Relaxed structures from a DFT study of Te substituting for Cu at the Σ5 (210)[001] symmetric tilt grain boundary in fcc Cu; one Te atom per 0.14 nm² of boundary, pulled along its normal at 0 K with the lateral lattice held, 30-site bicrystal 3.6 Å across at its narrowest with boundaries 12 Å apart

They can include metastable forms, forms that only their symmetry keeps from distorting, and reference structures, such as a clean host or a free molecule. Many lattices were held, and may come from another functional. Learned potentials proposed many of the starting structures, and made any amorphous part.

A periodic cell (28 Cu and 2 Te atoms), relaxed in r2SCAN with the lattice held, which leaves a compressive stress of 12.3 GPa along z:
30
Lattice="3.5828 0 0 -1.7914 4.0057 0 0 0 24.735" pbc="T T T"
Te 0.885 0.222 0.007
Cu 0.89 2.549 1.256
Cu 2.684 0.937 2.019
Cu -0.9 3.331 2.767
Cu 0.893 1.723 3.537
Cu 2.684 0.086 4.295
Cu -0.898 2.466 5.059
Cu 0.894 0.826 5.806
Cu 0.895 3.19 6.577
Cu 2.687 1.55 7.323
Cu -0.895 3.929 8.087
Cu 0.896 2.291 8.845
Cu 2.689 0.682 9.615
Cu -0.895 3.074 10.363
Cu 0.899 1.461 11.126
Te 0.903 3.785 12.374
Cu 0.899 1.458 13.623
Cu -0.895 3.07 14.386
Cu 2.688 0.677 15.134
Cu 0.896 2.285 15.904
Cu -0.895 3.921 16.663
Cu 2.687 1.542 17.427
Cu 0.895 3.182 18.174
Cu 0.894 0.817 18.944
Cu -0.899 2.457 19.691
Cu 2.684 0.078 20.454
Cu 0.892 1.716 21.213
Cu -0.9 3.324 21.983
Cu 2.683 0.932 22.73
Cu 0.89 2.546 23.494

A periodic cell (28 Cu and 2 Te atoms), relaxed in r2SCAN with the lattice held, which leaves a compressive stress of 5.5 GPa along z:
30
Lattice="3.5828 0 0 -1.7914 4.0057 0 0 0 25.4771" pbc="T T T"
Te 0.885 0.135 0.007
Cu 0.892 2.457 1.301
Cu 2.686 0.838 2.104
Cu -0.897 3.24 2.866
Cu 0.895 1.652 3.645
Cu 2.685 0.03 4.431
Cu -0.897 2.426 5.216
Cu 0.894 0.804 5.979
Cu 0.894 3.185 6.774
Cu 2.686 1.563 7.537
Cu -0.897 3.96 8.321
Cu 0.894 2.339 9.108
Cu 2.686 0.752 9.886
Cu -0.897 3.155 10.649
Cu 0.897 1.539 11.451
Te 0.902 3.865 12.745
Cu 0.896 1.543 14.04
Cu -0.898 3.161 14.843
Cu 2.685 0.76 15.605
Cu 0.892 2.347 16.384
Cu -0.898 3.969 17.17
Cu 2.684 1.573 17.954
Cu 0.892 3.195 18.717
Cu 0.892 0.814 19.512
Cu -0.9 2.436 20.275
Cu 2.683 0.039 21.06
Cu 0.893 1.66 21.846
Cu -0.899 3.247 22.625
Cu 2.684 0.845 23.388
Cu 0.89 2.461 24.19

A periodic cell (28 Cu and 2 Te atoms), relaxed in r2SCAN with the lattice held, which leaves a compressive stress of 0.0 GPa along z:
30
Lattice="3.5828 0 0 -1.7914 4.0057 0 0 0 26.2191" pbc="T T T"
Te 0.884 0.094 0.006
Cu 0.891 2.413 1.36
Cu 2.685 0.789 2.193
Cu -0.898 3.195 2.975
Cu 0.894 1.621 3.762
Cu 2.684 0.012 4.569
Cu -0.898 2.42 5.375
Cu 0.894 0.811 6.153
Cu 0.895 3.204 6.968
Cu 2.686 1.595 7.747
Cu -0.896 4.003 8.553
Cu 0.895 2.394 9.36
Cu 2.687 0.82 10.147
Cu -0.896 3.226 10.927
Cu 0.897 1.601 11.761
Te 0.906 3.919 13.116
Cu 0.897 1.6 14.47
Cu -0.896 3.225 15.303
Cu 2.687 0.818 16.083
Cu 0.895 2.391 16.871
Cu -0.896 4.001 17.678
Cu 2.687 1.593 18.483
Cu 0.895 3.202 19.262
Cu 0.894 0.808 20.077
Cu -0.898 2.417 20.856
Cu 2.684 0.009 21.662
Cu 0.894 1.62 22.468
Cu -0.898 3.194 23.257
Cu 2.685 0.788 24.036
Cu 0.893 2.411 24.87

A periodic cell (28 Cu and 2 Te atoms), relaxed in r2SCAN with the lattice held, which leaves a tensile stress of 4.3 GPa along z:
30
Lattice="3.5828 0 0 -1.7914 4.0057 0 0 0 26.9612" pbc="T T T"
Te 0.884 0.073 0.004
Cu 0.894 2.383 1.434
Cu 2.687 0.753 2.293
Cu -0.896 3.161 3.089
Cu 0.896 1.596 3.885
Cu 0.896 3.999 4.711
Cu -0.895 2.408 5.535
Cu 0.897 0.807 6.328
Cu 0.897 3.209 7.16
Cu 2.689 1.608 7.953
Cu 0.898 0.017 8.778
Cu 0.898 2.421 9.603
Cu 2.69 0.856 10.399
Cu -0.893 3.264 11.196
Cu 0.901 1.635 12.055
Te 0.913 3.945 13.484
Cu 0.901 1.636 14.915
Cu -0.892 3.265 15.774
Cu 2.691 0.856 16.571
Cu 0.898 2.422 17.366
Cu 0.899 0.018 18.192
Cu 2.69 1.608 19.016
Cu 0.897 3.209 19.81
Cu 0.897 0.807 20.642
Cu -0.895 2.408 21.435
Cu 0.896 4 22.26
Cu 0.897 1.596 23.085
Cu -0.895 3.162 23.88
Cu 2.688 0.753 24.677
Cu 0.894 2.383 25.536

A periodic cell (28 Cu and 2 Te atoms), relaxed in r2SCAN with the lattice held, which leaves a tensile stress of 7.6 GPa along z:
30
Lattice="3.5828 0 0 -1.7914 4.0057 0 0 0 27.7032" pbc="T T T"
Te 0.89 0.056 0.002
Cu 0.897 2.35 1.524
Cu 2.689 0.717 2.403
Cu -0.894 3.128 3.211
Cu 0.897 1.567 4.015
Cu 0.897 3.978 4.857
Cu -0.894 2.394 5.696
Cu 0.897 0.8 6.502
Cu 0.897 3.209 7.351
Cu 2.689 1.616 8.157
Cu 0.898 0.031 8.997
Cu 0.897 2.442 9.84
Cu 2.69 0.882 10.643
Cu -0.894 3.292 11.451
Cu 0.9 1.66 12.331
Te 0.919 3.957 13.851
Cu 0.902 1.661 15.375
Cu -0.891 3.295 16.255
Cu 2.692 0.884 17.062
Cu 0.9 2.445 17.866
Cu 0.901 0.034 18.709
Cu 2.692 1.619 19.549
Cu 0.9 3.213 20.355
Cu 0.9 0.804 21.203
Cu -0.891 2.398 22.01
Cu 0.9 3.983 22.849
Cu 0.9 1.572 23.692
Cu -0.892 3.133 24.496
Cu 2.691 0.721 25.303
Cu 0.899 2.353 26.182

A periodic cell (28 Cu and 2 Te atoms), relaxed in r2SCAN with the lattice held, which leaves a tensile stress of 6.4 GPa along z:
30
Lattice="3.5828 0 0 -1.7914 4.0057 0 0 0 28.4453" pbc="T T T"
Cu 0.94 1.937 1.733
Cu 2.734 0.346 2.627
Cu -0.851 2.779 3.388
Cu 0.94 1.21 4.218
Cu 0.94 3.615 5.045
Cu -0.851 2.031 5.882
Cu 0.94 0.442 6.688
Cu 0.94 2.855 7.525
Cu 2.731 1.266 8.337
Cu -0.852 3.692 9.162
Cu 0.939 2.09 10.006
Cu 2.731 0.526 10.825
Cu -0.853 2.94 11.57
Cu 0.943 1.343 12.528
Te -0.924 3.07 14.182
Cu 0.855 2.079 15.96
Cu -0.938 3.668 16.849
Cu 2.647 1.233 17.612
Cu 0.857 2.802 18.442
Cu 0.856 0.396 19.269
Cu 2.647 1.979 20.107
Cu 0.856 3.567 20.912
Cu 0.856 1.154 21.75
Cu -0.935 2.742 22.562
Cu 2.648 0.315 23.387
Cu 0.857 1.917 24.231
Cu -0.935 3.479 25.052
Cu 2.65 1.063 25.794
Cu 0.856 2.658 26.759
Te 2.719 0.939 28.406

A periodic cell (28 Cu and 2 Te atoms), relaxed in r2SCAN with the lattice held, which leaves a tensile stress of 8.4 GPa along z:
30
Lattice="3.5828 0 0 -1.7914 4.0057 0 0 0 29.1874" pbc="T T T"
Cu 1.01 1.522 1.874
Cu 1.011 3.972 2.793
Cu -0.783 2.393 3.53
Cu 1.008 0.814 4.375
Cu 1.007 3.213 5.222
Cu 2.801 1.631 6.057
Cu 1.009 0.042 6.874
Cu 1.011 2.455 7.724
Cu 2.802 0.866 8.539
Cu -0.778 3.287 9.377
Cu 1.009 1.688 10.233
Cu 2.804 0.119 11.043
Cu -0.784 2.527 11.823
Cu 1.026 0.92 12.776
Te -0.992 2.756 14.456
Cu 0.782 2.483 16.469
Cu 0.783 0.031 17.388
Cu 2.577 1.611 18.127
Cu 0.787 3.19 18.972
Cu 0.789 0.791 19.819
Cu -1.005 2.372 20.654
Cu 0.788 3.96 21.471
Cu 0.787 1.548 22.321
Cu -1.004 3.136 23.136
Cu 2.577 0.715 23.975
Cu 0.79 2.314 24.831
Cu -1.004 3.883 25.64
Cu 2.583 1.475 26.42
Cu 0.776 3.081 27.375
Te 2.782 1.245 29.05

A periodic cell (28 Cu and 2 Te atoms), relaxed in r2SCAN with the lattice held, which leaves a tensile stress of 9.6 GPa along z:
30
Lattice="3.5828 0 0 -1.7914 4.0057 0 0 0 29.5584" pbc="T T T"
Cu 1.051 1.45 1.917
Cu 1.052 3.905 2.868
Cu -0.742 2.322 3.596
Cu 1.048 0.747 4.448
Cu 1.046 3.148 5.308
Cu 2.84 1.569 6.143
Cu -0.745 3.99 6.968
Cu 1.047 2.4 7.825
Cu 2.837 0.814 8.644
Cu -0.744 3.237 9.49
Cu 1.042 1.643 10.353
Cu 2.836 0.075 11.161
Cu -0.753 2.484 11.955
Cu 1.059 0.871 12.914
Te -1.006 2.716 14.603
Cu 0.747 2.548 16.696
Cu 0.745 0.093 17.648
Cu 2.54 1.676 18.375
Cu 0.75 3.252 19.226
Cu 0.752 0.851 20.086
Cu -1.042 2.43 20.921
Cu 2.542 0.009 21.746
Cu 0.75 1.6 22.603
Cu -1.04 3.185 23.422
Cu 2.542 0.763 24.268
Cu 0.756 2.357 25.131
Cu -1.039 3.925 25.939
Cu 2.55 1.517 26.733
Cu 0.737 3.129 27.691
Te 2.805 1.281 29.385

A periodic cell (28 Cu and 2 Te atoms), relaxed in r2SCAN with the lattice held, which leaves a tensile stress of 10.1 GPa along z:
30
Lattice="3.5828 0 0 -1.7914 4.0057 0 0 0 29.7439" pbc="T T T"
Cu 1.05 1.434 1.944
Cu 1.051 3.888 2.908
Cu -0.743 2.303 3.632
Cu 1.047 0.729 4.486
Cu 1.045 3.13 5.352
Cu 2.839 1.552 6.187
Cu -0.746 3.974 7.015
Cu 1.046 2.384 7.875
Cu 2.836 0.799 8.695
Cu -0.745 3.222 9.544
Cu 1.041 1.628 10.41
Cu 2.836 0.061 11.219
Cu -0.753 2.469 12.017
Cu 1.06 0.855 12.978
Te -1.002 2.695 14.673
Cu 0.739 2.558 16.816
Cu 0.738 0.103 17.78
Cu 2.532 1.688 18.504
Cu 0.742 3.261 19.357
Cu 0.744 0.86 20.224
Cu -1.049 2.438 21.059
Cu 2.535 0.016 21.887
Cu 0.742 1.606 22.748
Cu -1.048 3.191 23.568
Cu 2.534 0.768 24.417
Cu 0.748 2.361 25.283
Cu -1.047 3.929 26.091
Cu 2.542 1.521 26.89
Cu 0.728 3.136 27.851
Te 2.793 1.295 29.546

A periodic cell (28 Cu and 2 Te atoms), relaxed in PBEsol with the lattice held, which leaves a compressive stress of 12.0 GPa along z:
30
Lattice="3.5692 0 0 -1.7846 3.9905 0 0 0 24.6412" pbc="T T T"
Te 0.882 0.194 -0.002
Cu 0.886 2.522 1.233
Cu 2.673 0.922 1.985
Cu -0.897 3.307 2.736
Cu 0.889 1.701 3.506
Cu 2.673 0.074 4.263
Cu -0.896 2.445 5.026
Cu 0.889 0.814 5.774
Cu 0.89 3.172 6.543
Cu 2.674 1.54 7.29
Cu -0.894 3.912 8.053
Cu 0.889 2.284 8.81
Cu 2.675 0.678 9.581
Cu -0.895 3.063 10.332
Cu 0.892 1.464 11.084
Te 0.897 3.791 12.318
Cu 0.892 1.464 13.553
Cu -0.895 3.064 14.305
Cu 2.675 0.68 15.056
Cu 0.889 2.285 15.826
Cu -0.895 3.913 16.584
Cu 2.674 1.541 17.347
Cu 0.889 3.172 18.094
Cu 0.889 0.815 18.863
Cu -0.896 2.446 19.611
Cu 2.673 0.075 20.374
Cu 0.889 1.702 21.131
Cu -0.897 3.308 21.901
Cu 2.673 0.923 22.652
Cu 0.886 2.522 23.404

A periodic cell (28 Cu and 2 Te atoms), relaxed in PBEsol with the lattice held, which leaves a compressive stress of 4.9 GPa along z:
30
Lattice="3.5692 0 0 -1.7846 3.9905 0 0 0 25.3805" pbc="T T T"
Te 0.872 0.118 -0.001
Cu 0.877 2.443 1.277
Cu 2.665 0.839 2.071
Cu -0.905 3.234 2.835
Cu 0.881 1.648 3.616
Cu 2.664 0.035 4.401
Cu -0.904 2.424 5.183
Cu 0.881 0.809 5.947
Cu 0.881 3.182 6.741
Cu 2.667 1.568 7.504
Cu -0.902 3.957 8.287
Cu 0.882 2.343 9.073
Cu 2.667 0.758 9.852
Cu -0.902 3.152 10.616
Cu 0.884 1.547 11.41
Te 0.889 3.872 12.689
Cu 0.884 1.546 13.966
Cu -0.902 3.15 14.76
Cu 2.668 0.756 15.525
Cu 0.883 2.342 16.305
Cu -0.902 3.954 17.09
Cu 2.667 1.566 17.873
Cu 0.881 3.18 18.637
Cu 0.881 0.807 19.431
Cu -0.904 2.421 20.194
Cu 2.664 0.032 20.978
Cu 0.88 1.645 21.762
Cu -0.905 3.23 22.542
Cu 2.664 0.837 23.307
Cu 0.877 2.442 24.101

A periodic cell (28 Cu and 2 Te atoms), relaxed in PBEsol with the lattice held, which leaves a tensile stress of 0.8 GPa along z:
30
Lattice="3.5692 0 0 -1.7846 3.9905 0 0 0 26.1197" pbc="T T T"
Te 0.871 0.068 0.001
Cu 0.876 2.388 1.334
Cu 2.663 0.777 2.162
Cu -0.907 3.175 2.943
Cu 0.879 1.604 3.732
Cu 2.663 0.002 4.539
Cu -0.905 2.401 5.343
Cu 0.879 0.801 6.123
Cu 0.88 3.186 6.937
Cu 2.665 1.585 7.717
Cu -0.903 3.984 8.52
Cu 0.881 2.382 9.328
Cu 2.666 0.811 10.117
Cu -0.903 3.21 10.898
Cu 0.884 1.599 11.727
Te 0.893 3.921 13.06
Cu 0.885 1.6 14.394
Cu -0.902 3.21 15.221
Cu 2.668 0.812 16.003
Cu 0.882 2.384 16.792
Cu -0.902 3.986 17.6
Cu 2.667 1.585 18.403
Cu 0.881 3.186 19.183
Cu 0.881 0.801 19.997
Cu -0.905 2.403 20.778
Cu 2.665 0.003 21.582
Cu 0.88 1.604 22.389
Cu -0.905 3.176 23.178
Cu 2.664 0.778 23.959
Cu 0.877 2.389 24.787

A periodic cell (28 Cu and 2 Te atoms), relaxed in PBEsol with the lattice held, which leaves a tensile stress of 5.3 GPa along z:
30
Lattice="3.5692 0 0 -1.7846 3.9905 0 0 0 26.8589" pbc="T T T"
Cu 0.873 2.355 1.394
Cu 2.66 0.74 2.253
Cu -0.91 3.14 3.048
Cu 0.876 1.577 3.848
Cu 0.875 3.973 4.675
Cu -0.909 2.389 5.497
Cu 0.876 0.796 6.293
Cu 0.876 3.19 7.125
Cu 2.661 1.597 7.921
Cu 0.877 0.013 8.744
Cu 0.876 2.409 9.571
Cu 2.662 0.845 10.369
Cu -0.908 3.246 11.167
Cu 0.879 1.629 12.023
Te 0.892 3.946 13.425
Cu 0.884 1.626 14.824
Cu -0.902 3.242 15.682
Cu 2.667 0.841 16.478
Cu 0.882 2.405 17.277
Cu 0.883 0.009 18.104
Cu 2.667 1.593 18.927
Cu 0.882 3.185 19.723
Cu 0.882 0.791 20.555
Cu -0.903 2.384 21.351
Cu 0.881 3.968 22.174
Cu 0.882 1.572 23.001
Cu -0.904 3.136 23.799
Cu 2.666 0.735 24.596
Cu 0.878 2.353 25.454
Te 0.864 0.036 26.854

A periodic cell (28 Cu and 2 Te atoms), relaxed in PBEsol with the lattice held, which leaves a tensile stress of 8.8 GPa along z:
30
Lattice="3.5692 0 0 -1.7846 3.9905 0 0 0 27.5982" pbc="T T T"
Cu 0.881 2.331 1.472
Cu 2.668 0.712 2.354
Cu -0.902 3.114 3.162
Cu 0.883 1.554 3.972
Cu 0.882 3.956 4.816
Cu -0.902 2.378 5.654
Cu 0.883 0.791 6.466
Cu 0.883 3.193 7.313
Cu 2.668 1.607 8.124
Cu 0.883 0.029 8.963
Cu 0.883 2.431 9.806
Cu 2.668 0.871 10.617
Cu -0.902 3.273 11.424
Cu 0.883 1.653 12.308
Te 0.889 3.97 13.788
Cu 0.882 1.655 15.27
Cu -0.902 3.274 16.154
Cu 2.667 0.872 16.961
Cu 0.882 2.432 17.771
Cu 0.882 0.03 18.615
Cu 2.666 1.608 19.454
Cu 0.882 3.194 20.264
Cu 0.882 0.792 21.113
Cu -0.903 2.379 21.923
Cu 0.881 3.957 22.762
Cu 0.882 1.555 23.606
Cu -0.903 3.115 24.416
Cu 2.667 0.712 25.223
Cu 0.88 2.331 26.106
Te 0.866 0.016 27.59

A periodic cell (28 Cu and 2 Te atoms), relaxed in PBEsol with the lattice held, which leaves a tensile stress of 11.2 GPa along z:
30
Lattice="3.5692 0 0 -1.7846 3.9905 0 0 0 28.3374" pbc="T T T"
Cu 0.885 2.309 1.564
Cu 2.67 0.691 2.47
Cu -0.9 3.093 3.283
Cu 0.886 1.536 4.103
Cu 0.885 3.941 4.963
Cu -0.899 2.368 5.814
Cu 0.886 0.786 6.637
Cu 0.886 3.192 7.5
Cu 2.67 1.611 8.323
Cu 0.885 0.037 9.174
Cu 0.885 2.443 10.033
Cu 2.67 0.885 10.854
Cu -0.899 3.289 11.667
Cu 0.881 1.671 12.571
Te 2.657 0.002 14.149
Cu 0.881 1.669 15.735
Cu -0.9 3.286 16.641
Cu 2.668 0.883 17.451
Cu 0.883 2.441 18.273
Cu 0.883 0.035 19.133
Cu 2.668 1.609 19.983
Cu 0.883 3.19 20.806
Cu 0.883 0.784 21.67
Cu -0.902 2.365 22.493
Cu 0.882 3.939 23.343
Cu 0.883 1.533 24.203
Cu -0.902 3.09 25.025
Cu 2.668 0.687 25.835
Cu 0.883 2.305 26.743
Te -0.913 3.972 28.324

A periodic cell (28 Cu and 2 Te atoms), relaxed in PBEsol with the lattice held, which leaves a tensile stress of 12.2 GPa along z:
30
Lattice="3.5692 0 0 -1.7846 3.9905 0 0 0 28.707" pbc="T T T"
Cu 0.887 2.298 1.616
Cu 2.671 0.68 2.538
Cu -0.898 3.084 3.35
Cu 0.886 1.527 4.177
Cu 0.886 3.934 5.044
Cu -0.899 2.362 5.899
Cu 0.886 0.783 6.728
Cu 0.885 3.191 7.597
Cu 2.67 1.612 8.426
Cu 0.886 0.041 9.282
Cu 0.886 2.447 10.149
Cu 2.67 0.891 10.975
Cu -0.9 3.294 11.787
Cu 0.883 1.677 12.707
Te 2.673 0.017 14.332
Cu 0.883 1.679 15.976
Cu -0.899 3.295 16.895
Cu 2.67 0.892 17.706
Cu 0.886 2.449 18.533
Cu 0.886 0.041 19.4
Cu 2.67 1.613 20.256
Cu 0.886 3.192 21.083
Cu 0.886 0.783 21.954
Cu -0.898 2.362 22.782
Cu 0.886 3.934 23.637
Cu 0.886 1.527 24.504
Cu -0.899 3.083 25.331
Cu 2.671 0.68 26.141
Cu 0.888 2.296 27.063
Te -0.906 3.956 28.702

A periodic cell (28 Cu and 2 Te atoms), relaxed in PBEsol with the lattice held, which leaves a tensile stress of 12.7 GPa along z:
30
Lattice="3.5692 0 0 -1.7846 3.9905 0 0 0 28.8919" pbc="T T T"
Cu 0.889 2.292 1.65
Cu 2.667 0.676 2.579
Cu -0.902 3.079 3.389
Cu 0.883 1.523 4.219
Cu 0.885 3.929 5.089
Cu -0.9 2.358 5.948
Cu 0.884 0.781 6.778
Cu 0.885 3.19 7.651
Cu 2.669 1.611 8.482
Cu 0.885 0.04 9.34
Cu 0.884 2.447 10.211
Cu 2.67 0.891 11.041
Cu -0.901 3.293 11.85
Cu 0.882 1.677 12.78
Te 2.67 0.023 14.434
Cu 0.88 1.677 16.097
Cu -0.902 3.293 17.025
Cu 2.668 0.89 17.835
Cu 0.883 2.445 18.664
Cu 0.884 0.038 19.534
Cu 2.668 1.61 20.393
Cu 0.884 3.187 21.222
Cu 0.884 0.778 22.096
Cu -0.9 2.356 22.927
Cu 0.885 3.927 23.785
Cu 0.885 1.519 24.656
Cu -0.9 3.076 25.485
Cu 2.669 0.673 26.295
Cu 0.89 2.289 27.222
Te -0.874 3.942 28.888

A periodic cell (28 Cu and 2 Te atoms), relaxed in RPBE with the lattice held, which leaves a compressive stress of 9.0 GPa along z:
30
Lattice="3.6801 0 0 -1.84 4.1144 0 0 0 25.4065" pbc="T T T"
Te 0.909 0.21 0.003
Cu 0.914 2.602 1.282
Cu 2.756 0.947 2.059
Cu -0.925 3.403 2.833
Cu 0.916 1.75 3.621
Cu 2.756 0.072 4.403
Cu -0.924 2.518 5.189
Cu 0.917 0.837 5.959
Cu 0.917 3.269 6.751
Cu 2.757 1.588 7.52
Cu -0.922 4.033 8.306
Cu 0.917 2.356 9.088
Cu 2.758 0.703 9.877
Cu -0.922 3.159 10.65
Cu 0.92 1.504 11.427
Te 0.925 3.896 12.706
Cu 0.92 1.504 13.985
Cu -0.922 3.159 14.762
Cu 2.759 0.703 15.536
Cu 0.918 2.356 16.324
Cu -0.922 4.033 17.107
Cu 2.758 1.588 17.892
Cu 0.917 3.269 18.662
Cu 0.917 0.837 19.454
Cu -0.924 2.518 20.224
Cu 2.756 0.073 21.009
Cu 0.916 1.75 21.792
Cu -0.924 3.403 22.58
Cu 2.756 0.947 23.354
Cu 0.914 2.602 24.131

A periodic cell (28 Cu and 2 Te atoms), relaxed in RPBE with the lattice held, which leaves a compressive stress of 3.7 GPa along z:
30
Lattice="3.6801 0 0 -1.84 4.1144 0 0 0 26.1687" pbc="T T T"
Te 0.905 0.13 0.003
Cu 0.911 2.52 1.327
Cu 2.754 0.86 2.145
Cu -0.927 3.327 2.934
Cu 0.914 1.694 3.732
Cu 2.754 0.031 4.543
Cu -0.926 2.493 5.349
Cu 0.915 0.83 6.136
Cu 0.916 3.277 6.953
Cu 2.757 1.613 7.74
Cu -0.922 4.076 8.547
Cu 0.917 2.413 9.357
Cu 2.759 0.781 10.154
Cu -0.922 3.246 10.943
Cu 0.921 1.586 11.762
Te 0.931 3.974 13.086
Cu 0.921 1.584 14.411
Cu -0.922 3.243 15.23
Cu 2.759 0.776 16.018
Cu 0.916 2.409 16.816
Cu -0.922 4.071 17.627
Cu 2.757 1.609 18.433
Cu 0.916 3.272 19.22
Cu 0.916 0.825 20.037
Cu -0.925 2.489 20.823
Cu 2.754 0.027 21.63
Cu 0.915 1.69 22.441
Cu -0.927 3.322 23.239
Cu 2.754 0.857 24.027
Cu 0.911 2.517 24.845

A periodic cell (28 Cu and 2 Te atoms), relaxed in RPBE with the lattice held, which leaves a tensile stress of 0.5 GPa along z:
30
Lattice="3.6801 0 0 -1.84 4.1144 0 0 0 26.9309" pbc="T T T"
Cu 0.916 2.456 1.38
Cu 2.759 0.788 2.234
Cu -0.922 3.258 3.039
Cu 0.918 1.641 3.845
Cu 0.918 4.105 4.68
Cu -0.921 2.464 5.508
Cu 0.92 0.814 6.31
Cu 0.92 3.275 7.149
Cu 2.761 1.623 7.952
Cu -0.919 4.097 8.78
Cu 0.921 2.446 9.614
Cu 2.761 0.829 10.421
Cu -0.919 3.3 11.227
Cu 0.923 1.632 12.08
Te 0.931 4.015 13.461
Cu 0.921 1.635 14.848
Cu -0.921 3.304 15.701
Cu 2.759 0.834 16.506
Cu 0.918 2.451 17.312
Cu -0.922 4.102 18.146
Cu 2.757 1.628 18.974
Cu 0.916 3.278 19.776
Cu 0.916 0.818 20.615
Cu -0.925 2.469 21.418
Cu 0.914 4.11 22.246
Cu 0.916 1.646 23.08
Cu -0.925 3.263 23.886
Cu 2.755 0.793 24.691
Cu 0.913 2.459 25.546
Te 0.907 0.076 26.925

A periodic cell (28 Cu and 2 Te atoms), relaxed in RPBE with the lattice held, which leaves a tensile stress of 3.9 GPa along z:
30
Lattice="3.6801 0 0 -1.84 4.1144 0 0 0 27.6931" pbc="T T T"
Cu 0.915 2.427 1.453
Cu 2.758 0.753 2.337
Cu -0.923 3.226 3.156
Cu 0.918 1.616 3.973
Cu 0.917 4.087 4.827
Cu -0.922 2.453 5.674
Cu 0.918 0.81 6.494
Cu 0.918 3.278 7.35
Cu 2.758 1.636 8.17
Cu 0.918 0.001 9.017
Cu 0.918 2.472 9.871
Cu 2.758 0.862 10.688
Cu -0.923 3.336 11.507
Cu 0.918 1.662 12.392
Te 0.925 4.04 13.844
Cu 0.916 1.666 15.299
Cu -0.925 3.34 16.184
Cu 2.755 0.866 17.003
Cu 0.915 2.476 17.819
Cu 0.916 0.006 18.674
Cu 2.755 1.64 19.521
Cu 0.915 3.283 20.34
Cu 0.915 0.814 21.196
Cu -0.926 2.457 22.016
Cu 0.914 4.091 22.863
Cu 0.915 1.62 23.717
Cu -0.926 3.231 24.534
Cu 2.754 0.757 25.353
Cu 0.913 2.43 26.238
Te 0.902 0.052 27.69

A periodic cell (28 Cu and 2 Te atoms), relaxed in RPBE with the lattice held, which leaves a tensile stress of 6.5 GPa along z:
30
Lattice="3.6801 0 0 -1.84 4.1144 0 0 0 28.4553" pbc="T T T"
Te 0.889 0.052 0
Cu 0.911 2.417 1.535
Cu 2.755 0.74 2.443
Cu -0.926 3.216 3.275
Cu 0.914 1.61 4.102
Cu 0.913 4.086 4.974
Cu -0.926 2.457 5.837
Cu 0.914 0.82 6.671
Cu 0.914 3.294 7.545
Cu 2.753 1.656 8.378
Cu 0.914 0.026 9.242
Cu 0.913 2.503 10.114
Cu 2.754 0.897 10.94
Cu -0.927 3.371 11.773
Cu 0.913 1.693 12.68
Te 0.921 4.05 14.229
Cu 0.912 1.686 15.761
Cu -0.927 3.363 16.671
Cu 2.754 0.888 17.502
Cu 0.913 2.493 18.33
Cu 0.914 0.018 19.201
Cu 2.753 1.647 20.064
Cu 0.914 3.285 20.898
Cu 0.914 0.811 21.771
Cu -0.926 2.448 22.605
Cu 0.914 4.078 23.469
Cu 0.915 1.602 24.34
Cu -0.925 3.208 25.169
Cu 2.756 0.732 25.999
Cu 0.915 2.409 26.907

A periodic cell (28 Cu and 2 Te atoms), relaxed in RPBE with the lattice held, which leaves a tensile stress of 8.3 GPa along z:
30
Lattice="3.6801 0 0 -1.84 4.1144 0 0 0 29.2175" pbc="T T T"
Te 0.867 0.056 0.001
Cu 0.908 2.393 1.641
Cu 2.752 0.716 2.57
Cu -0.93 3.194 3.407
Cu 0.909 1.591 4.246
Cu 0.908 4.071 5.132
Cu -0.932 2.445 6.009
Cu 0.908 0.812 6.854
Cu 0.908 3.29 7.743
Cu 2.748 1.657 8.589
Cu 0.909 0.031 9.465
Cu 0.907 2.51 10.352
Cu 2.749 0.908 11.191
Cu -0.933 3.386 12.026
Cu 0.908 1.709 12.957
Te 0.933 4.038 14.607
Cu 0.911 1.705 16.246
Cu -0.93 3.382 17.177
Cu 2.751 0.904 18.013
Cu 0.91 2.507 18.852
Cu 0.911 0.028 19.739
Cu 2.75 1.654 20.615
Cu 0.911 3.287 21.46
Cu 0.911 0.81 22.349
Cu -0.929 2.442 23.195
Cu 0.911 4.068 24.07
Cu 0.913 1.589 24.958
Cu -0.928 3.193 25.798
Cu 2.755 0.715 26.631
Cu 0.911 2.39 27.562
